Relaxed structures from a DFT study of the reaction O-H* + SiH2(NEt2)2 → O-SiH2(NEt2)* + HNEt2 (first ligand exchange) on hydroxylated monoclinic ZrO2(-111), with 4.5 bridging OH per nm²

They can include metastable forms and reference structures, such as a clean host or a free molecule. Learned potentials proposed many of the starting structures, and made any amorphous part.

A slab (C8H34N2O78SiZr36), relaxed in r2SCAN+rVV10 with the first 45 atoms held:
159
Lattice="11.9703 0 0 -4.9808 11.1149 0 0 0 27.5" pbc="T T F"
H 0.136 2.003 6.001
H 6.455 5.707 6.001
H 0.808 9.414 6
H 7.439 2.711 6.131
H 1.79 6.416 6.131
H -3.862 10.115 6.135
O -0.314 2.757 6.399
O 6.005 6.461 6.4
O 0.357 10.167 6.4
O 7.946 3.331 6.665
O 2.297 7.037 6.664
O -3.355 10.739 6.665
O 10.665 0.424 7.316
O 5.014 4.129 7.315
O -0.636 7.834 7.316
O 4.149 0.677 7.63
O 8.146 0.699 7.563
Zr 9.684 2.355 7.648
O -1.501 4.382 7.631
O 2.496 4.404 7.561
Zr 4.033 6.059 7.648
O -3.155 8.109 7.562
O 4.819 8.087 7.63
Zr -1.617 9.764 7.647
Zr 3.741 2.632 8.046
Zr -1.91 6.337 8.046
Zr 4.411 10.042 8.046
Zr 6.226 0.108 8.101
Zr 0.575 3.813 8.1
Zr 6.894 7.518 8.101
O 1.751 2.014 8.175
O 8.07 5.719 8.178
O 2.42 9.424 8.178
Zr 0.501 0.4 8.405
Zr 6.821 4.106 8.405
Zr 1.17 7.811 8.405
O 5.89 2.14 8.743
O 0.24 5.845 8.743
O 6.559 9.55 8.743
O -0.659 2.231 9.026
O 5.661 5.936 9.027
O 0.01 9.641 9.027
O 8.57 3.07 9.241
O 2.919 6.775 9.241
O -2.731 10.48 9.241
O 3.804 3.018 9.995
O -1.857 6.702 9.985
O 4.479 10.44 9.978
O 6.676 0.209 10.317
O 1.04 3.9 10.328
O 7.353 7.592 10.31
O 6.572 4.025 10.54
O 0.903 7.72 10.544
O 0.244 0.319 10.553
Zr -0.079 5.735 10.845
Zr 6.231 9.44 10.846
Zr 5.54 2.05 10.864
O 4.244 0.464 11.022
O -1.398 4.164 11.032
O 4.914 7.88 10.997
Zr -0.26 2.343 11.197
Zr 6.036 6.041 11.165
Zr 2.966 7.268 11.248
Zr 0.38 9.756 11.175
Zr 8.638 3.563 11.258
Zr -2.682 10.958 11.262
O 4.094 5.441 11.41
O -1.562 9.123 11.414
Zr 8.425 0.154 11.541
O 9.744 1.737 11.456
Zr 2.802 3.862 11.607
Zr -2.882 7.56 11.571
O 2.44 9.3 11.845
O 1.827 1.869 11.865
O 8.094 5.56 11.904
O 7.31 2.012 12.105
O 1.663 5.698 12.104
O -4.016 9.388 12.093
O -1.139 6.569 12.428
O 5.194 10.292 12.438
O 4.593 2.919 12.486
O -0.173 2.797 13.205
O 6.086 6.546 13.186
O 0.427 10.241 13.21
O 3.346 7.39 13.368
O -2.338 11.002 13.395
O 8.989 3.667 13.504
O 8.099 0.063 13.64
O 2.47 3.779 13.708
O -3.221 7.47 13.67
Zr 1.553 1.75 14
Zr 7.826 5.496 14.041
Zr 2.182 9.185 13.994
O 0.907 7.583 14.126
O 0.221 0.176 14.191
Zr 7.819 2.066 14.219
Zr 2.103 5.825 14.301
Zr -3.595 9.49 14.304
O 6.601 3.849 14.366
Zr -1.08 6.974 14.361
Zr 5.234 10.734 14.374
Zr 4.557 3.347 14.49
O 0.183 5.252 14.823
O 4.177 5.298 14.801
Zr 4.959 7.313 14.757
O 5.893 1.353 14.917
Zr -1.22 3.633 14.897
O -1.517 8.9 14.874
O 6.456 8.948 14.853
Zr -0.728 10.847 14.852
O 9.688 1.588 14.954
O 3.372 1.712 14.992
O -2.369 5.508 15.135
O 3.98 9.22 15.08
O 0.532 2.527 15.673
O 6.716 6.39 15.727
O 1.082 9.791 15.716
O 2.944 6.933 15.993
O -2.781 10.554 16.021
H 7.234 7.013 16.246
H 7.379 2.335 16.33
H 1.723 0.187 16.398
H 2.471 7.679 16.382
H 1.573 10.28 16.405
Si 6.029 1.543 16.619
H 0.587 2.672 16.62
H 2.468 4.103 16.722
H 4.784 0.58 16.772
O -1.546 3.542 16.893
H 6.691 4.298 16.896
N 5.053 3.016 16.978
H 9.968 4.318 17.229
H 4.104 10.111 17.322
H 8.725 1.528 17.442
H 3.342 1.879 17.354
H 5.22 5.066 17.396
C 5.818 4.163 17.527
C 2.825 3.917 17.738
N 6.903 0.553 17.778
C 3.817 2.768 17.765
H 3.234 4.853 18.115
C 8.295 0.833 18.163
C 4.194 10.706 18.235
H 1.954 3.664 18.349
H 0.239 10.561 18.308
H 5.237 11.01 18.35
C 1.229 10.775 18.715
H 4.08 2.536 18.804
H 1.755 9.814 18.759
C 6.258 4.022 18.977
H 8.324 1.349 19.132
H 6.851 3.118 19.125
H 3.948 10.06 19.08
H 6.881 4.878 19.244
H 5.419 4.001 19.675
C 6.061 0.215 20.127
H 5.538 1.173 20.115
H 7.025 0.362 20.616
H 0.503 10.634 20.739

A slab (C8H34N2O78SiZr36), relaxed in r2SCAN+rVV10 with the first 45 atoms held:
159
Lattice="11.9703 0 0 -4.9808 11.1149 0 0 0 27.5" pbc="T T F"
H 0.136 2.003 6.001
H 6.455 5.707 6.001
H 0.808 9.414 6
H 7.439 2.711 6.131
H 1.79 6.416 6.131
H -3.862 10.115 6.135
O -0.314 2.757 6.399
O 6.005 6.461 6.4
O 0.357 10.167 6.4
O 7.946 3.331 6.665
O 2.297 7.037 6.664
O -3.355 10.739 6.665
O 10.665 0.424 7.316
O 5.014 4.129 7.315
O -0.636 7.834 7.316
O 4.149 0.677 7.63
O 8.146 0.699 7.563
Zr 9.684 2.355 7.648
O -1.501 4.382 7.631
O 2.496 4.404 7.561
Zr 4.033 6.059 7.648
O -3.155 8.109 7.562
O 4.819 8.087 7.63
Zr -1.617 9.764 7.647
Zr 3.741 2.632 8.046
Zr -1.91 6.337 8.046
Zr 4.411 10.042 8.046
Zr 6.226 0.108 8.101
Zr 0.575 3.813 8.1
Zr 6.894 7.518 8.101
O 1.751 2.014 8.175
O 8.07 5.719 8.178
O 2.42 9.424 8.178
Zr 0.501 0.4 8.405
Zr 6.821 4.106 8.405
Zr 1.17 7.811 8.405
O 5.89 2.14 8.743
O 0.24 5.845 8.743
O 6.559 9.55 8.743
O -0.659 2.231 9.026
O 5.661 5.936 9.027
O 0.01 9.641 9.027
O 8.57 3.07 9.241
O 2.919 6.775 9.241
O -2.731 10.48 9.241
O 3.804 3.018 9.995
O -1.857 6.701 9.985
O 4.479 10.44 9.978
O 6.676 0.209 10.317
O 1.04 3.901 10.328
O 7.352 7.591 10.309
O 6.571 4.025 10.54
O 0.903 7.721 10.545
O 0.243 0.318 10.553
Zr -0.079 5.735 10.845
Zr 6.231 9.439 10.845
Zr 5.539 2.05 10.863
O 4.244 0.464 11.023
O -1.398 4.164 11.03
O 4.914 7.88 10.998
Zr -0.261 2.342 11.196
Zr 6.035 6.041 11.167
Zr 0.38 9.755 11.178
Zr 8.638 3.565 11.257
Zr 2.966 7.27 11.25
Zr -2.682 10.958 11.262
O 4.093 5.442 11.412
O -1.563 9.122 11.415
Zr 8.424 0.152 11.542
O 9.744 1.736 11.458
Zr 2.801 3.863 11.608
Zr -2.882 7.559 11.571
O 2.439 9.3 11.849
O 1.828 1.869 11.863
O 8.092 5.561 11.904
O 7.31 2.012 12.104
O 1.663 5.7 12.106
O -4.017 9.387 12.092
O -1.139 6.568 12.428
O 5.191 10.287 12.438
O 4.596 2.923 12.486
O -0.169 2.801 13.202
O 6.083 6.541 13.19
O 0.426 10.239 13.21
O 3.347 7.396 13.373
O -2.342 11 13.393
O 8.987 3.674 13.5
O 8.099 0.062 13.642
O 2.47 3.779 13.707
O -3.224 7.467 13.669
Zr 1.552 1.749 13.999
Zr 7.823 5.496 14.044
Zr 2.179 9.19 14.005
O 0.908 7.582 14.131
O 0.219 0.175 14.191
Zr 7.823 2.069 14.211
Zr 2.105 5.825 14.301
Zr -3.597 9.488 14.301
O 6.604 3.845 14.377
Zr -1.08 6.973 14.361
Zr 5.231 10.731 14.371
Zr 4.56 3.345 14.488
O 0.185 5.253 14.824
O 4.177 5.294 14.799
Zr 4.956 7.315 14.763
O 6.453 8.943 14.848
O 5.897 1.349 14.913
O 9.7 1.594 14.929
Zr -1.219 3.634 14.892
O -1.526 8.897 14.872
Zr -0.733 10.843 14.854
O 3.372 1.713 14.986
O -2.368 5.508 15.137
O 3.977 9.227 15.101
O 0.533 2.527 15.67
O 6.709 6.38 15.734
O 1.06 9.789 15.715
O 2.957 6.931 15.996
O -2.784 10.555 16.02
H 7.4 2.304 16.335
H 7.23 6.997 16.258
H 1.72 0.188 16.395
H 2.497 7.684 16.386
H 1.507 10.275 16.443
Si 6.033 1.528 16.61
H 0.57 2.66 16.619
H 2.473 4.083 16.69
H 4.771 0.578 16.757
O -1.55 3.53 16.887
N 5.062 2.996 16.993
H 6.763 4.2 17.043
H 8.787 1.003 17.057
H 9.969 4.31 17.223
H 3.333 1.868 17.326
H 5.283 5.059 17.331
C 5.814 4.137 17.571
N 6.884 0.489 17.746
C 2.829 3.91 17.709
C 3.807 2.749 17.753
C 8.342 0.528 17.933
H 3.739 10.613 17.955
H 3.25 4.847 18.07
H 1.479 8.896 18.222
H 1.955 3.677 18.323
H 0.11 10.966 18.579
H 4.049 2.511 18.796
C 1.171 10.952 18.84
H 8.539 2.333 19.104
C 6.061 4.048 19.071
C 1.591 9.514 19.116
H 9.912 1.245 19.209
C 8.823 1.281 19.164
H 6.461 3.072 19.353
H 6.791 4.806 19.363
H 2.625 9.443 19.458
H 5.156 4.225 19.655
H 6.252 0.424 19.762
H 0.956 9.09 19.895
H 8.431 0.863 20.093

A slab (C8H34N2O78SiZr36), relaxed in r2SCAN+rVV10 with the first 45 atoms held:
159
Lattice="11.9703 0 0 -4.9808 11.1149 0 0 0 27.5" pbc="T T F"
H 0.136 2.003 6.001
H 6.455 5.707 6.001
H 0.808 9.414 6
H 7.439 2.711 6.131
H 1.79 6.416 6.131
H -3.862 10.115 6.135
O -0.314 2.757 6.399
O 6.005 6.461 6.4
O 0.357 10.167 6.4
O 7.946 3.331 6.665
O 2.297 7.037 6.664
O -3.355 10.739 6.665
O 10.665 0.424 7.316
O 5.014 4.129 7.315
O -0.636 7.834 7.316
O 4.149 0.677 7.63
O 8.146 0.699 7.563
Zr 9.684 2.355 7.648
O -1.501 4.382 7.631
O 2.496 4.404 7.561
Zr 4.033 6.059 7.648
O -3.155 8.109 7.562
O 4.819 8.087 7.63
Zr -1.617 9.764 7.647
Zr 3.741 2.632 8.046
Zr -1.91 6.337 8.046
Zr 4.411 10.042 8.046
Zr 6.226 0.108 8.101
Zr 0.575 3.813 8.1
Zr 6.894 7.518 8.101
O 1.751 2.014 8.175
O 8.07 5.719 8.178
O 2.42 9.424 8.178
Zr 0.501 0.4 8.405
Zr 6.821 4.106 8.405
Zr 1.17 7.811 8.405
O 5.89 2.14 8.743
O 0.24 5.845 8.743
O 6.559 9.55 8.743
O -0.659 2.231 9.026
O 5.661 5.936 9.027
O 0.01 9.641 9.027
O 8.57 3.07 9.241
O 2.919 6.775 9.241
O -2.731 10.48 9.241
O 3.805 3.018 9.995
O -1.857 6.702 9.985
O 4.478 10.44 9.978
O 6.677 0.21 10.318
O 1.04 3.902 10.328
O 7.352 7.591 10.309
O 6.572 4.024 10.541
O 0.903 7.721 10.544
O 0.242 0.318 10.552
Zr -0.079 5.735 10.845
Zr 6.23 9.439 10.845
Zr 5.54 2.05 10.864
O 4.244 0.465 11.023
O -1.399 4.165 11.031
O 4.914 7.88 10.998
Zr -0.26 2.343 11.194
Zr 6.035 6.041 11.167
Zr 2.966 7.27 11.249
Zr 0.38 9.756 11.177
Zr 8.637 3.563 11.26
Zr -2.682 10.958 11.261
O 4.093 5.443 11.412
O -1.563 9.122 11.414
Zr 8.424 0.154 11.543
O 9.744 1.736 11.458
Zr 2.802 3.863 11.608
Zr -2.883 7.559 11.571
O 2.439 9.301 11.847
O 1.828 1.869 11.861
O 8.092 5.56 11.906
O 7.309 2.011 12.111
O 1.664 5.7 12.104
O -4.018 9.386 12.091
O -1.139 6.569 12.427
O 5.189 10.287 12.438
O 4.598 2.923 12.488
O -0.17 2.801 13.199
O 6.083 6.539 13.19
O 0.428 10.243 13.208
O 3.35 7.398 13.372
O -2.343 10.999 13.39
O 8.984 3.669 13.503
O 8.099 0.064 13.644
O 2.47 3.779 13.706
O -3.224 7.467 13.669
Zr 1.551 1.748 13.996
Zr 7.823 5.495 14.046
Zr 2.181 9.189 14.001
O 0.909 7.584 14.127
O 0.217 0.174 14.185
Zr 7.818 2.066 14.223
Zr 2.105 5.826 14.299
Zr -3.599 9.489 14.3
O 6.605 3.843 14.392
Zr -1.08 6.975 14.359
Zr 5.23 10.733 14.372
Zr 4.559 3.345 14.492
O 0.186 5.253 14.815
O 4.177 5.296 14.799
Zr 4.956 7.317 14.763
O 6.451 8.946 14.847
Zr -0.734 10.845 14.85
O 5.893 1.351 14.928
O 9.693 1.595 14.948
Zr -1.215 3.635 14.888
O -1.524 8.899 14.871
O 3.37 1.712 14.981
O -2.368 5.509 15.135
O 3.976 9.229 15.102
O 0.531 2.517 15.666
O 6.712 6.385 15.733
O 1.064 9.788 15.711
O 2.953 6.933 15.993
O -2.788 10.555 16.016
H 7.232 7 16.26
H 1.716 0.188 16.393
H 7.389 2.279 16.378
H 2.487 7.683 16.383
H 1.526 10.279 16.42
Si 6.009 1.524 16.634
H 0.566 2.674 16.612
H 2.443 4.07 16.664
H 4.741 0.579 16.756
O -1.49 3.572 16.891
N 5.038 2.999 16.994
H 8.793 0.728 17.09
H 6.74 4.204 17.053
H -1.945 4.351 17.223
H 3.31 1.87 17.329
H 5.252 5.071 17.269
C 5.776 4.159 17.556
C 3.78 2.757 17.748
C 2.798 3.915 17.686
N 6.827 0.488 17.791
C 8.276 0.574 18.042
H 3.218 4.859 18.032
H 1.924 3.69 18.303
H 0.134 10.53 18.283
H 3.618 10.713 18.423
H 8.494 2.657 18.549
H 1.637 9.719 18.686
C 1.131 10.696 18.695
H 4.016 2.531 18.794
C 8.727 1.684 18.981
H 9.812 1.648 19.102
C 5.98 4.132 19.065
H 6.68 4.922 19.345
H 6.401 3.182 19.397
H 5.054 4.308 19.615
H 8.262 1.614 19.964
C 5.976 0.053 20.137
H 5.525 1.047 20.181
H 6.938 0.092 20.648
H 0.354 10.478 20.691

A slab (C8H34N2O78SiZr36), relaxed in r2SCAN+rVV10 with the first 45 atoms held:
159
Lattice="11.9703 0 0 -4.9808 11.1149 0 0 0 27.5" pbc="T T F"
H 0.136 2.003 6.001
H 6.455 5.707 6.001
H 0.808 9.414 6
H 7.439 2.71 6.131
H 1.79 6.416 6.131
H -3.862 10.115 6.135
O -0.314 2.757 6.399
O 6.005 6.461 6.4
O 0.357 10.167 6.4
O 7.946 3.331 6.665
O 2.297 7.037 6.664
O -3.355 10.739 6.665
O 10.665 0.424 7.316
O 5.014 4.129 7.315
O -0.636 7.834 7.316
O 4.15 0.677 7.63
O 8.146 0.699 7.563
Zr 9.684 2.355 7.648
O -1.501 4.382 7.631
O 2.496 4.404 7.561
Zr 4.033 6.059 7.648
O -3.154 8.109 7.562
O 4.819 8.087 7.63
Zr -1.617 9.764 7.648
Zr 3.741 2.632 8.046
Zr -1.91 6.337 8.046
Zr 4.411 10.042 8.046
Zr 6.226 0.108 8.101
Zr 0.575 3.813 8.1
Zr 6.894 7.518 8.101
O 1.75 2.014 8.175
O 8.07 5.719 8.178
O 2.42 9.424 8.178
Zr 0.501 0.4 8.405
Zr 6.821 4.106 8.405
Zr 1.17 7.811 8.405
O 5.89 2.14 8.743
O 0.24 5.845 8.743
O 6.559 9.55 8.743
O -0.659 2.231 9.026
O 5.661 5.936 9.027
O 0.01 9.641 9.027
O 8.57 3.07 9.241
O 2.919 6.775 9.241
O -2.731 10.48 9.24
O 3.797 3.015 9.986
O -1.855 6.718 9.99
O 4.467 10.419 9.99
O 6.686 0.194 10.315
O 1.033 3.902 10.317
O 7.357 7.606 10.322
O 0.242 0.313 10.545
O 6.561 4.019 10.546
O 0.911 7.726 10.545
Zr 5.563 2.029 10.843
Zr -0.092 5.737 10.847
Zr 6.232 9.44 10.846
O 4.245 0.466 11.007
O -1.405 4.167 11.018
O 4.916 7.874 11.013
Zr -0.284 2.34 11.168
Zr 6.037 6.045 11.168
Zr 0.388 9.751 11.168
Zr 8.618 3.55 11.264
Zr 2.968 7.264 11.263
Zr -2.681 10.969 11.261
O 9.742 1.722 11.416
O 4.09 5.434 11.419
O -1.558 9.139 11.423
Zr 8.424 0.157 11.587
Zr 2.773 3.867 11.58
Zr -2.87 7.567 11.594
O 1.774 1.877 11.881
O 8.098 5.575 11.887
O 2.445 9.285 11.886
O 7.3 1.99 12.112
O 1.65 5.702 12.114
O -3.995 9.406 12.118
O 4.537 2.887 12.433
O -1.106 6.589 12.444
O 5.217 10.291 12.445
O -0.232 2.823 13.197
O 6.091 6.534 13.192
O 0.459 10.266 13.186
O 8.984 3.642 13.399
O 3.336 7.369 13.399
O -2.309 11.087 13.397
O 8.104 0.046 13.689
O 2.442 3.753 13.684
O -3.213 7.45 13.698
Zr 1.523 1.784 14.024
Zr 7.842 5.476 14.02
Zr 2.194 9.202 14.034
O 0.274 0.177 14.28
Zr 7.76 2.074 14.341
O 6.586 3.881 14.285
Zr 2.116 5.787 14.325
O 0.945 7.58 14.294
Zr -3.528 9.496 14.322
Zr 4.593 3.258 14.371
Zr -1.05 6.963 14.396
Zr 5.274 10.667 14.386
O -1.469 8.94 14.749
O 5.82 1.49 14.805
O 9.84 1.507 14.81
Zr -1.354 3.529 14.787
O 4.186 5.22 14.79
Zr 4.97 7.242 14.783
Zr -0.67 10.968 14.77
O 0.197 5.178 14.855
O 6.522 8.897 14.881
O 3.313 1.775 15.131
O -2.328 5.449 15.104
O 4.001 9.164 15.116
O 1.048 9.994 15.734
O 0.391 2.568 15.773
O 6.719 6.279 15.769
O 8.647 3.132 16.044
O 3.034 6.837 16.048
O -2.63 10.534 16.052
H 7.218 6.976 16.21
H 0.9 3.226 16.26
H 1.895 0.179 16.433
H 8.188 3.889 16.426
H 2.597 7.597 16.449
H 0.914 9.361 16.463
H -0.87 7.295 16.639
H 9.117 6.184 17.363
H 3.068 9.597 17.547
H 0.917 6.048 17.827
Si -0.177 7.043 17.927
H -1.099 9.608 17.928
H -3.274 8.532 18.071
H 0.31 10.594 18.246
N 0.629 8.516 18.337
C -2.858 6.431 18.429
H 7.253 7.554 18.404
C 2.86 9.624 18.618
C -0.221 9.694 18.578
C 8.305 7.703 18.669
H 2.392 7.539 18.829
H 8.629 5.583 18.927
N -1.478 6.524 18.9
H 2.454 10.609 18.854
C 1.92 8.503 19.039
H 3.807 9.523 19.151
H 8.339 8.001 19.72
H -0.353 4.193 19.878
C -0.671 9.868 20.022
H 9.872 4.128 20.126
H 1.769 8.545 20.126
H -1.334 10.732 20.103
C -1.245 6.12 20.281
H -1.215 8.987 20.366
C -1.177 4.608 20.461
H -0.306 6.57 20.625
H 0.173 10.037 20.693
H -2.028 6.542 20.923
H -1.023 4.347 21.511

A slab (C4H23NO78SiZr36), relaxed in r2SCAN+rVV10 with the first 45 atoms held:
143
Lattice="11.9703 0 0 -4.9808 11.1149 0 0 0 27.5" pbc="T T F"
H 0.136 2.003 6.001
H 6.455 5.707 6.001
H 0.808 9.414 6
H 7.439 2.711 6.131
H 1.79 6.416 6.131
H -3.862 10.115 6.135
O -0.314 2.757 6.399
O 6.005 6.461 6.4
O 0.357 10.167 6.4
O 7.946 3.331 6.665
O 2.297 7.037 6.664
O -3.355 10.739 6.665
O 10.665 0.424 7.316
O 5.014 4.129 7.315
O -0.636 7.834 7.316
O 4.149 0.677 7.63
O 8.146 0.699 7.563
Zr 9.684 2.355 7.648
O -1.501 4.382 7.631
O 2.496 4.404 7.561
Zr 4.033 6.059 7.648
O -3.155 8.109 7.562
O 4.819 8.087 7.63
Zr -1.617 9.764 7.647
Zr 3.741 2.632 8.046
Zr -1.91 6.337 8.046
Zr 4.411 10.042 8.046
Zr 6.226 0.108 8.101
Zr 0.575 3.813 8.1
Zr 6.894 7.518 8.101
O 1.751 2.014 8.175
O 8.07 5.719 8.178
O 2.42 9.424 8.178
Zr 0.501 0.4 8.405
Zr 6.821 4.106 8.405
Zr 1.17 7.811 8.405
O 5.89 2.14 8.743
O 0.24 5.845 8.743
O 6.559 9.55 8.743
O -0.659 2.231 9.026
O 5.661 5.936 9.027
O 0.01 9.641 9.027
O 8.57 3.07 9.241
O 2.919 6.775 9.241
O -2.731 10.48 9.241
O 3.793 3.001 9.997
O -1.849 6.728 9.99
O 4.464 10.43 9.978
O 6.678 0.2 10.309
O 1.039 3.895 10.328
O 7.352 7.591 10.307
O 0.246 0.323 10.543
O 6.564 4.021 10.546
O 0.91 7.72 10.543
Zr 5.556 2.031 10.849
Zr 6.233 9.436 10.837
Zr -0.094 5.739 10.859
O 4.242 0.462 11.038
O -1.404 4.176 11.012
O 4.919 7.87 11.026
Zr 0.396 9.742 11.14
Zr -0.277 2.34 11.174
Zr 6.041 6.04 11.17
Zr 8.62 3.564 11.259
Zr 2.973 7.249 11.254
Zr -2.689 10.955 11.281
O 9.741 1.74 11.415
O 4.086 5.42 11.405
O -1.545 9.142 11.442
Zr 8.426 0.171 11.57
Zr 2.775 3.855 11.602
Zr -2.875 7.575 11.586
O 1.782 1.855 11.914
O 8.108 5.589 11.89
O 2.46 9.279 11.857
O 7.303 2.003 12.112
O 1.653 5.693 12.123
O -4.004 9.397 12.065
O 5.208 10.329 12.407
O 4.551 2.885 12.463
O -1.107 6.609 12.458
O -0.218 2.849 13.193
O 6.081 6.471 13.192
O 0.494 10.274 13.158
O 8.991 3.67 13.397
O 3.344 7.356 13.389
O -2.356 11.037 13.485
O 8.103 0.048 13.671
O 2.444 3.735 13.71
O -3.19 7.484 13.703
Zr 7.835 5.489 14.03
Zr 2.235 9.174 13.999
Zr 1.515 1.777 14.057
O 0.249 0.175 14.329
Zr 7.8 2.097 14.327
O 6.595 3.882 14.319
Zr 2.097 5.779 14.336
O 0.931 7.606 14.251
Zr 4.596 3.252 14.408
Zr -1.061 7.015 14.408
Zr -3.599 9.463 14.385
Zr 5.244 10.661 14.35
O 6.393 8.844 14.635
Zr -0.556 10.974 14.708
O 9.833 1.52 14.793
Zr -1.341 3.578 14.779
O 0.167 5.215 14.811
O 4.178 5.202 14.807
Zr 4.957 7.245 14.774
O 5.872 1.487 14.854
O -1.464 9.03 14.882
O 3.338 1.694 15.123
O -2.331 5.499 15.111
O 3.967 9.184 15.138
O 1.143 9.97 15.72
O 0.361 2.601 15.766
O 6.724 6.335 15.763
O 8.701 3.162 16.04
O 2.992 6.854 16.019
H 7.227 7.016 16.227
H 1.651 10.56 16.287
H 0.142 1.874 16.359
H 8.255 3.916 16.443
H 2.558 7.626 16.399
O -3.537 9.748 16.405
H -0.061 8.3 16.786
H -0.862 6.712 16.977
H -1.185 10.628 16.966
C -0.541 7.634 17.506
Si -2.347 9.799 17.493
H 8.487 6.247 17.765
H 1.322 6.694 18.058
N -1.694 8.322 18.061
H -2.055 5.534 18.506
C 0.495 7.216 18.544
C 9.076 6.21 18.684
H -2.857 10.525 18.684
C -2.427 7.599 19.101
H 0.886 8.094 19.063
H 0.078 6.538 19.29
H -3.295 8.204 19.378
H 8.46 5.77 19.47
H -1.815 7.517 20.009

A slab (C4H23NO78SiZr36), relaxed in r2SCAN+rVV10 with the first 45 atoms held:
143
Lattice="11.9703 0 0 -4.9808 11.1149 0 0 0 27.5" pbc="T T F"
H 0.136 2.003 6.001
H 6.455 5.707 6.001
H 0.808 9.414 6
H 7.439 2.711 6.131
H 1.79 6.416 6.131
H -3.862 10.115 6.135
O -0.314 2.757 6.399
O 6.005 6.461 6.4
O 0.357 10.167 6.4
O 7.946 3.331 6.665
O 2.297 7.037 6.664
O -3.355 10.739 6.665
O 10.665 0.424 7.316
O 5.014 4.129 7.315
O -0.636 7.834 7.316
O 4.149 0.677 7.63
O 8.146 0.699 7.563
Zr 9.684 2.355 7.648
O -1.501 4.382 7.631
O 2.496 4.404 7.561
Zr 4.033 6.059 7.648
O -3.155 8.109 7.562
O 4.819 8.087 7.63
Zr -1.617 9.764 7.647
Zr 3.741 2.632 8.046
Zr -1.91 6.337 8.046
Zr 4.411 10.042 8.046
Zr 6.226 0.108 8.101
Zr 0.575 3.813 8.1
Zr 6.894 7.518 8.101
O 1.751 2.014 8.175
O 8.07 5.719 8.178
O 2.42 9.424 8.178
Zr 0.501 0.4 8.405
Zr 6.821 4.106 8.405
Zr 1.17 7.811 8.405
O 5.89 2.14 8.743
O 0.24 5.845 8.743
O 6.559 9.55 8.743
O -0.659 2.231 9.026
O 5.661 5.936 9.027
O 0.01 9.641 9.027
O 8.57 3.07 9.241
O 2.919 6.775 9.241
O -2.731 10.48 9.241
O 3.795 3.007 9.995
O -1.849 6.729 9.991
O 4.467 10.435 9.976
O 6.679 0.2 10.309
O 1.038 3.898 10.326
O 7.353 7.593 10.308
O 0.245 0.322 10.544
O 6.565 4.023 10.547
O 0.909 7.719 10.543
Zr 5.557 2.033 10.848
Zr 6.232 9.436 10.836
Zr -0.093 5.739 10.858
O 4.243 0.463 11.027
O -1.405 4.176 11.005
O 4.918 7.868 11.016
Zr 0.394 9.743 11.139
Zr -0.277 2.341 11.177
Zr 6.04 6.042 11.171
Zr 8.621 3.565 11.259
Zr 2.973 7.249 11.255
Zr -2.688 10.961 11.278
O 9.745 1.736 11.426
O 4.09 5.421 11.412
O -1.545 9.143 11.444
Zr 8.425 0.168 11.567
Zr 2.774 3.857 11.6
Zr -2.874 7.576 11.586
O 1.783 1.864 11.906
O 8.105 5.591 11.891
O 2.458 9.278 11.855
O 7.305 2.003 12.108
O 1.653 5.694 12.122
O -4.002 9.398 12.067
O 5.187 10.295 12.407
O 4.547 2.88 12.461
O -1.109 6.607 12.459
O -0.211 2.877 13.19
O 6.09 6.502 13.197
O 0.495 10.282 13.157
O 9 3.675 13.397
O 3.347 7.356 13.391
O -2.335 11.052 13.467
O 8.106 0.051 13.672
O 2.448 3.739 13.71
O -3.188 7.491 13.704
Zr 7.84 5.493 14.031
Zr 2.239 9.174 13.996
Zr 1.522 1.779 14.052
O 0.233 0.186 14.187
O 0.93 7.61 14.248
Zr 7.8 2.099 14.322
O 6.595 3.885 14.287
Zr 2.098 5.782 14.34
Zr 5.247 10.669 14.344
Zr 4.599 3.257 14.404
Zr -1.062 7.021 14.405
Zr -3.594 9.49 14.359
O 6.419 8.865 14.708
Zr -0.555 10.977 14.708
O 9.836 1.522 14.798
Zr -1.335 3.58 14.776
O 0.166 5.221 14.82
O 4.18 5.208 14.809
Zr 4.963 7.248 14.78
O 5.877 1.493 14.859
O -1.472 9.035 14.881
O 3.347 1.697 15.122
O -2.332 5.505 15.117
O 3.973 9.179 15.13
O 1.152 9.973 15.716
O 0.367 2.58 15.754
O 6.715 6.296 15.768
O 8.685 3.165 16.034
O 2.981 6.852 16.026
H 7.226 6.903 16.315
O -3.477 10.101 16.314
H 1.659 10.571 16.273
H 0.175 1.868 16.374
H 8.23 3.917 16.43
H 2.537 7.618 16.405
H -0.104 8.426 16.902
H -0.841 6.803 16.992
H -1.064 10.598 17.045
Si -2.363 9.94 17.469
C -0.647 7.742 17.556
H 8.951 6.574 17.688
N -1.92 8.341 17.924
H 7.282 8.495 17.973
H 1.168 6.906 18.379
C -2.879 7.37 18.441
H -2.829 10.709 18.648
C 0.249 7.377 18.736
C 7.744 7.968 18.814
H 7.065 7.176 19.131
H -2.464 6.871 19.325
H 0.511 8.275 19.298
H -0.235 6.676 19.417
H 7.84 8.68 19.636
